Relaxed structures from a DFT study of a Si dangling bond (backed by three Si) near the interface of Hf0.5Zr0.5O2/SiO2 on Si(001)

They can include metastable forms and reference structures, such as a clean host or a free molecule. Learned potentials proposed many of the starting structures, and made any amorphous part.

A periodic cell (H7Hf34O260Si244Zr32, charge +1), relaxed in HSE06:
577
Lattice="10.8885 10.8885 0 -10.8885 10.8885 0 1.0861 -0.355 38.0228" pbc="T T T"
O -2.556 8.1 0.222
O -8.038 13.614 0.161
O 2.851 13.62 0.195
O -2.559 19.006 0.231
Si -1.411 9.245 0.26
Si -6.875 14.747 0.279
Si 4.044 14.735 0.304
Si -1.414 20.163 0.265
Si 1.593 1.722 0.419
Si 2.015 7.054 0.374
Si -6.768 9.389 0.433
Si 4.105 9.405 0.428
Si 1.625 12.584 0.426
Si 2.024 17.943 0.371
Si -3.676 6.959 0.501
Si -3.732 17.924 0.486
Si -1.699 3.575 0.62
Si -3.484 12.569 0.617
Si 7.518 12.686 0.577
Si -1.84 14.369 0.946
Si 0.266 19.049 1.54
Si 0.254 8.138 1.554
Si -8.056 10.938 1.621
Si 3.029 5.461 1.723
Si -2.4 10.856 1.736
Si 2.846 10.941 1.657
Si 8.497 10.912 1.72
Si -5.261 13.65 1.663
Si 5.687 13.667 1.671
Si 3.047 16.357 1.721
Si -2.569 5.379 1.811
Si -5.244 8.183 1.751
Si 5.627 8.231 1.774
Si -2.564 16.365 1.789
Si 0.109 2.76 1.859
Si 0.151 13.652 1.881
Si -1.092 6.786 3.004
Si -9.347 9.536 3.006
Si 1.544 9.516 3.006
Si -6.632 12.25 3.001
Si 4.293 12.271 2.997
Si -1.059 17.712 3.012
Si 1.567 4.154 3.073
Si -6.533 6.801 3.139
Si 4.355 6.796 3.123
Si -3.853 9.544 3.072
Si 7.053 9.588 3.061
Si -3.918 14.934 3.123
Si 1.593 15.068 3.088
Si -1.094 1.294 3.201
Si -3.952 4.105 3.17
Si -1.111 12.165 3.196
Si -2.528 2.707 4.446
Si 0.224 5.485 4.448
Si -7.966 8.191 4.392
Si -2.47 8.15 4.386
Si 2.93 8.18 4.399
Si -5.252 10.907 4.394
Si 5.646 10.92 4.403
Si -7.957 13.628 4.388
Si 2.947 13.628 4.392
Si -2.467 19.066 4.38
Si -5.233 5.466 4.545
Si -10.617 10.84 4.5
Si 0.282 10.828 4.498
Si -2.519 13.574 4.462
Si -5.197 16.358 4.509
Si 0.227 16.379 4.453
Si -1.145 4.09 5.781
Si 4.289 4.076 5.784
Si -3.821 6.829 5.818
Si 1.581 6.84 5.786
Si -6.596 9.539 5.773
Si -1.142 9.497 5.798
Si 4.3 9.541 5.767
Si -3.903 12.239 5.794
Si -9.273 12.26 5.8
Si 1.619 12.261 5.793
Si 6.996 12.256 5.794
Si -1.141 14.98 5.781
Si 4.266 14.974 5.816
Si -3.804 17.723 5.803
Si 1.581 17.738 5.791
Si -1.133 20.393 5.806
Si 0.224 2.728 7.14
Si 2.941 5.472 7.125
Si -5.217 8.189 7.146
Si 5.675 8.186 7.138
Si -2.512 10.881 7.123
Si 8.377 10.888 7.123
Si -5.238 13.617 7.147
Si 0.225 13.613 7.14
Si 2.92 16.361 7.145
Si -2.483 5.445 7.174
Si 0.222 8.16 7.169
Si -7.926 10.906 7.169
Si 2.964 10.904 7.166
Si 5.649 13.619 7.151
Si -2.482 16.335 7.173
Si 0.218 19.049 7.175
Si -1.16 1.363 8.484
Si -3.878 4.082 8.508
Si 1.585 4.114 8.484
Si -6.584 6.81 8.499
Si -1.132 6.809 8.54
Si 4.31 6.808 8.494
Si -9.306 9.53 8.508
Si -3.85 9.544 8.509
Si 1.583 9.53 8.504
Si 7.042 9.543 8.504
Si -1.162 12.249 8.482
Si -6.564 12.268 8.531
Si 4.324 12.267 8.53
Si -3.877 14.97 8.504
Si 1.571 15.003 8.497
Si -1.131 17.695 8.545
Si 2.965 2.785 9.844
Si 0.18 10.868 9.834
Si 11.068 10.869 9.837
Si 2.963 13.672 9.844
Si -5.23 5.447 9.869
Si 0.23 5.443 9.882
Si 5.66 5.446 9.868
Si -7.926 8.182 9.866
Si -2.51 8.176 9.885
Si 2.966 8.181 9.861
Si 8.377 8.176 9.885
Si -5.182 10.914 9.875
Si 5.706 10.909 9.872
Si -2.529 13.596 9.862
Si 8.36 13.596 9.863
Si 0.221 16.329 9.894
Si 1.572 1.381 11.079
Si 1.571 12.268 11.079
Si -1.187 4.088 11.196
Si -3.891 6.817 11.226
Si 1.599 6.822 11.22
Si 6.998 6.816 11.226
Si -6.522 9.536 11.204
Si 4.367 9.533 11.202
Si -1.193 14.974 11.204
Si 1.596 17.71 11.224
Si 4.327 4.106 11.278
Si -1.172 9.539 11.27
Si 9.716 9.539 11.27
Si -3.851 12.248 11.294
Si 7.037 12.246 11.292
Si 4.325 14.995 11.277
Si 0.184 2.656 12.438
Si -7.91 10.975 12.406
Si 2.978 10.973 12.405
Si 0.183 13.542 12.44
Si -2.538 5.464 12.576
Si 2.976 5.52 12.612
Si -5.196 8.182 12.639
Si 0.231 8.173 12.581
Si 5.692 8.181 12.639
Si -2.542 16.352 12.581
Si 2.975 16.407 12.613
Si 0.23 19.062 12.583
Si -2.547 10.85 12.703
Si 8.34 10.85 12.703
Si -5.201 13.62 12.665
Si 5.687 13.619 12.662
Si 1.541 4.046 13.71
Si -9.211 9.607 13.746
Si 1.677 9.605 13.746
Si 1.54 14.934 13.711
Si -1.149 6.819 13.932
Si -6.601 12.205 13.933
Si -1.095 12.212 13.934
Si 4.287 12.205 13.932
Si 9.794 12.214 13.931
Si -1.15 17.707 13.934
Si -3.869 15.014 14.033
Si 7.022 15.014 14.028
Si -6.627 6.926 14.055
Si 4.261 6.926 14.056
Si -3.874 9.48 14.156
Si 7.014 9.48 14.156
Si 2.63 2.524 15.073
Si 0.053 5.182 15.069
Si 2.63 13.411 15.072
Si 0.053 16.07 15.069
Si 0.571 0.187 15.165
Si -2.157 2.969 15.194
Si -7.601 8.783 15.224
Si 3.288 8.783 15.224
Si -5.78 10.406 15.234
Si 5.108 10.406 15.233
Si 0.571 11.074 15.165
Si -2.157 13.857 15.196
Si -5.026 5.771 15.322
Si 5.861 5.772 15.325
Si -2.636 7.848 15.472
Si 8.252 7.848 15.474
O 1.571 1.399 15.596
O 1.572 12.285 15.597
O -1.04 4.086 15.663
O -1.041 14.974 15.665
O -3.815 6.767 15.765
O 7.073 6.767 15.768
H 0.837 5.808 16.155
H 0.838 16.695 16.154
O 3.05 3.332 16.415
O 3.049 14.219 16.414
O -2.711 13.094 16.527
O 8.177 13.095 16.526
O 0.332 10.255 16.565
H -5.498 10.835 16.633
H 5.39 10.835 16.632
O 0.331 21.145 16.565
O 5.128 5.415 16.733
O 2.508 8.668 16.692
O 5.131 16.301 16.73
O 2.507 19.557 16.691
O -1.967 8.107 16.955
O -1.968 18.996 16.956
Si 1.303 9.376 17.543
Si 1.302 20.265 17.542
O -4.408 14.453 17.909
O 6.481 14.452 17.91
Si 2.586 3.398 17.963
O -0.844 5.939 17.999
Si -3.023 13.626 18.024
Si 7.866 13.625 18.024
Si 2.586 14.286 17.962
O -0.842 16.829 17.997
O 1.071 4.009 18.083
Si 5.317 4.659 18.14
O 1.071 14.895 18.083
Si 5.317 15.547 18.139
Si -1.088 7.528 18.204
O 0.351 8.263 18.223
Si -1.088 18.416 18.204
O 0.35 19.153 18.224
O -1.661 3.503 18.497
O -1.662 14.393 18.498
O 3.828 4.218 18.635
Si -0.384 4.52 18.65
O -8.237 12.808 18.581
O 2.653 12.807 18.582
O 3.828 15.107 18.633
Si -0.384 15.409 18.65
O -8.909 10.278 18.7
O 1.979 10.277 18.701
O -3.421 12.42 18.995
O 7.469 12.419 18.994
O -4.954 5.582 19.316
O 5.935 5.581 19.317
Si -8.828 11.664 19.539
Si 2.061 11.664 19.539
O -1.857 7.772 19.637
O -1.858 18.658 19.638
O 0.553 1.261 19.913
O 0.554 12.151 19.913
O -4.242 10.114 20
O 6.645 10.114 20.002
O -0.17 4.759 20.224
O -0.17 15.649 20.223
Si -3.366 11.465 20.283
Si 7.522 11.465 20.285
O -1.775 11.16 20.478
O 9.112 11.159 20.48
Si -4.518 5.225 20.836
Si -4.518 16.113 20.837
O -7.96 11.507 20.884
O 2.93 11.507 20.885
Si -0.509 1.041 21.084
O -3.07 4.586 21.117
Si -0.508 11.93 21.084
O -3.069 15.474 21.119
Si -1.683 8.018 21.236
Si -1.682 18.907 21.236
Hf -4.894 8.829 21.327
Hf 5.995 8.829 21.329
O -4.535 6.699 21.528
O 6.354 6.699 21.529
O -5.608 15.079 21.481
O 5.28 15.08 21.479
O -0.508 8.973 21.611
O -0.508 19.862 21.608
O 3.259 5.79 21.721
O -3.823 12.131 21.671
O 7.063 12.131 21.672
O 3.259 16.678 21.72
Zr -1.167 4.493 21.841
Zr -1.166 15.382 21.841
O -0.859 2.431 21.914
O -6.738 8.265 21.944
O 4.151 8.266 21.943
O -0.858 13.319 21.913
O -3.029 8.597 22.042
O 7.86 8.596 22.043
O -1.558 6.617 22.096
O -1.556 17.506 22.098
O 2.853 3.18 22.209
Si 3.892 4.397 22.245
O 1.559 7.718 22.199
O 2.853 14.068 22.209
Si 3.892 15.286 22.244
O 1.558 18.606 22.198
O 0.141 0.303 22.375
Si 3.024 7.215 22.427
O 0.141 11.191 22.374
Si 3.023 18.102 22.426
O -5.459 10.281 22.619
O 5.431 10.281 22.622
Hf -7.758 11.961 22.797
Hf 3.131 11.962 22.797
O 0.392 4.814 23.187
Zr 0.695 9.253 23.158
O 0.393 15.702 23.187
Zr 0.694 20.142 23.157
O -8.3 9.999 23.311
O 2.589 10 23.313
Zr -3.306 6.662 23.364
Zr -3.306 17.551 23.365
Hf -4.309 11.771 23.565
Hf 6.58 11.771 23.567
O -6.009 12.836 23.605
O 4.88 12.835 23.608
O 1.585 1.85 23.761
O 1.586 12.738 23.761
O 3.844 4.619 23.901
O -4.424 5.044 23.875
O 3.843 15.509 23.9
O -4.423 15.933 23.877
Hf -0.456 1.577 23.979
O -2.036 4.901 23.973
Hf -0.455 12.466 23.978
O -2.481 12.895 24.04
O 8.406 12.896 24.041
O -2.035 15.789 23.974
O 3.344 7.23 24.097
O -5.011 7.633 24.103
O 5.878 7.634 24.103
O 3.343 18.117 24.097
Hf 1.844 3.855 24.222
Zr -6.449 9.224 24.169
Zr 4.44 9.226 24.172
Hf 1.845 14.743 24.222
O 0.579 7.857 24.718
O 0.578 18.744 24.717
Zr -0.465 6.049 24.781
O -2.169 7.468 24.833
O -0.258 10.665 24.793
O 10.627 10.664 24.793
Zr -0.464 16.938 24.779
O -2.17 18.356 24.835
O -4.653 10.188 24.939
O 6.235 10.188 24.943
Hf 5.037 5.95 25.043
Hf 5.037 16.838 25.044
O -7.182 11.237 25.126
O 3.705 11.237 25.131
Zr -3.382 14.532 25.073
Zr 7.506 14.533 25.074
O 0.109 3.09 25.307
O 0.11 13.979 25.308
O 1.382 5.505 25.499
O 1.382 16.393 25.499
O -4.321 12.603 25.563
O 6.569 12.603 25.567
Zr -6.357 13.11 25.763
Zr 4.532 13.107 25.768
O 2.7 3.034 25.948
O 2.701 13.923 25.95
O -5.306 14.936 25.988
O 5.581 14.935 25.988
Hf 2.146 7.341 26.067
O -7.191 8.793 26.079
O 3.699 8.792 26.081
Hf 2.146 18.23 26.066
O -4.19 6.291 26.384
O 6.698 6.296 26.387
O 3.756 6.064 26.572
O -2.265 9.771 26.583
O 8.622 9.771 26.584
O 3.755 16.953 26.572
O -1.106 6.016 26.659
O -1.102 16.906 26.66
Hf -2.587 7.597 26.84
Hf 8.3 7.601 26.84
Hf -0.355 10.461 26.837
Hf 10.532 10.463 26.838
Zr -4.059 10.654 26.807
Zr 6.829 10.658 26.812
O 1.46 0.799 26.927
O 1.269 9.142 26.935
O 1.463 11.689 26.933
O 1.267 20.03 26.933
O -2.908 3.767 26.976
Zr -7.867 10.493 26.967
Zr 3.024 10.491 26.972
O -2.907 14.657 26.973
O -0.952 1.488 27.124
O -0.95 12.376 27.12
Hf 0.924 2.738 27.209
Hf 0.925 13.625 27.209
O -6.187 11.809 27.398
O 4.706 11.806 27.402
O -4.365 8.823 27.625
O 6.524 8.828 27.635
Zr -4.395 4.943 27.954
Zr -4.395 15.834 27.952
O 1.89 6.893 28.109
O -0.927 7.933 28.103
O 1.885 17.776 28.108
O -0.928 18.823 28.102
O -3.624 12.049 28.229
O 7.267 12.049 28.237
O -0.504 3.938 28.267
O -0.507 14.827 28.276
O 2.24 3.783 28.392
O 2.24 14.665 28.394
Hf -2.02 13.41 28.452
Hf 8.869 13.413 28.458
O -5.983 14.575 28.523
O 4.906 14.573 28.523
Zr 3.351 5.492 28.559
O -2.867 6.188 28.609
Zr 3.349 16.376 28.557
O -2.862 17.071 28.612
Hf -0.935 5.881 28.817
Hf -0.93 16.773 28.808
O -5.692 6.422 28.918
O 5.199 6.428 28.919
O -8.12 9.713 28.949
O -0.277 10.344 28.93
O 10.612 10.344 28.932
Zr 0.818 8.529 29.049
O 2.771 9.716 28.955
Zr 0.818 19.418 29.049
Zr -5.293 12.787 29.257
Zr 5.599 12.79 29.267
O 0.909 1.883 29.443
O 0.902 12.774 29.449
Hf -5.114 8.35 29.459
Hf 5.769 8.356 29.466
O -3.599 14.367 29.479
O 7.29 14.365 29.485
O -5.493 10.477 29.696
O 5.394 10.484 29.709
O -7.158 12.402 29.965
O 3.729 12.408 29.97
O 0.174 6.952 30.197
O 0.168 17.838 30.196
Hf 2.352 2.976 30.277
O -1.655 12.758 30.337
O 9.246 12.77 30.344
Hf 2.347 13.865 30.287
O 2.893 5.112 30.448
O 2.88 15.996 30.446
O -3.511 8.236 30.461
O 7.37 8.223 30.467
Hf -7.285 10.373 30.587
Hf 3.599 10.379 30.596
Zr -0.014 11.388 30.652
Zr 10.879 11.388 30.655
O -1.34 4.665 30.832
O -1.341 15.522 30.892
O -6.462 8.496 30.98
O 4.424 8.504 30.994
O 0.898 9.373 30.966
O 0.902 20.26 30.964
O -5.042 13.385 31.331
O 5.849 13.392 31.339
Zr 7.919 14.145 31.485
Zr -2.979 14.15 31.471
O 1.966 0.863 31.682
O 1.062 3.699 31.738
O 1.965 11.755 31.681
O 1.068 14.578 31.768
Si -0.303 4.51 32.047
Si -3.17 8.444 32.021
Si 7.719 8.431 32.026
O 3.512 3.394 32.14
O 3.518 14.287 32.139
Si -0.294 15.385 32.101
O -3.803 4.954 32.179
Hf 0.276 7.875 32.216
O -3.82 15.84 32.17
Hf 0.278 18.761 32.215
O 2.407 7.227 32.345
O -1.71 7.889 32.283
O 2.412 18.117 32.34
O -1.708 18.766 32.282
O -3.415 9.993 32.395
O 7.474 9.979 32.4
O -0.998 11.021 32.378
O 9.888 11.015 32.373
Zr 2.518 5.197 32.546
Zr 2.529 16.089 32.547
Si -6.059 13.495 32.597
Si 4.831 13.499 32.606
O 0.347 5.828 32.7
O -3.051 12.641 32.741
O 7.821 12.619 32.731
O 0.358 16.721 32.714
O -7.666 9.855 32.777
O 3.208 9.863 32.797
O -4.364 7.626 32.855
O 6.531 7.618 32.869
Hf -6.815 7.976 33.033
Hf 4.064 7.978 33.041
Si -2.469 11.168 33.013
Si 8.418 11.156 33.016
O -6.63 12.023 32.992
O 4.251 12.03 33.002
O 4.754 16.869 33.045
O 4.752 5.984 33.061
Si -8.137 11.375 33.072
Si 2.742 11.388 33.079
O -1.094 3.606 33.173
Si -4.49 5.975 33.188
Si 6.397 5.969 33.191
O -1.046 14.51 33.272
O -5.457 14.207 33.937
O 5.423 14.213 33.949
O 0.311 8.717 34.02
O 0.309 19.604 34.018
O 1.929 0.79 34.394
O 1.901 11.731 34.385
O 2.446 5.241 34.507
O 2.451 16.118 34.51
O -3.685 5.864 34.603
O -2.625 10.977 34.636
O 8.267 10.969 34.639
O -3.661 16.724 34.594
Si -0.886 3.448 34.825
O 3.424 7.657 34.91
Si -0.876 14.343 34.912
O 3.433 18.535 34.901
O 0.635 2.891 35.185
O -1.613 7.469 35.349
O -1.605 18.343 35.349
O 3.491 2.536 35.434
O -1.246 4.915 35.389
Si -0.121 8.145 35.449
O -2.063 13.392 35.421
O 8.815 13.402 35.357
O 0.627 13.794 35.355
Si -0.115 19.031 35.449
Si 1.962 1.95 35.532
Si 2.46 6.493 35.526
O 3.498 13.42 35.467
Si -5.776 13.69 35.46
Si 5.122 13.687 35.473
O -1.255 15.786 35.528
Si 2.468 17.375 35.524
Si -2.39 6.067 35.569
O -4.674 12.481 35.624
O 6.217 12.474 35.616
Si 1.973 12.838 35.572
Si -2.398 16.958 35.59
Si -3.07 12.14 35.656
Si 7.828 12.145 35.651
O 0.954 7.005 35.839
O 0.962 17.892 35.832
O -0.077 9.228 36.697
O -5.454 14.696 36.708
O 5.444 14.683 36.727
O -0.078 20.113 36.695
O 1.879 1.252 36.995
O 2.896 5.921 36.989
O 1.914 12.086 37.013
O 2.894 16.804 36.99
O -3.013 6.002 37.069
O -3.077 16.952 37.071
H 5.839 9.621 37.242
O -2.741 11.646 37.157
O 8.161 11.69 37.157
H -0.131 3.65 37.316
H -5.03 9.61 37.251
O -6.764 7.906 37.98
O 4.115 7.912 37.993
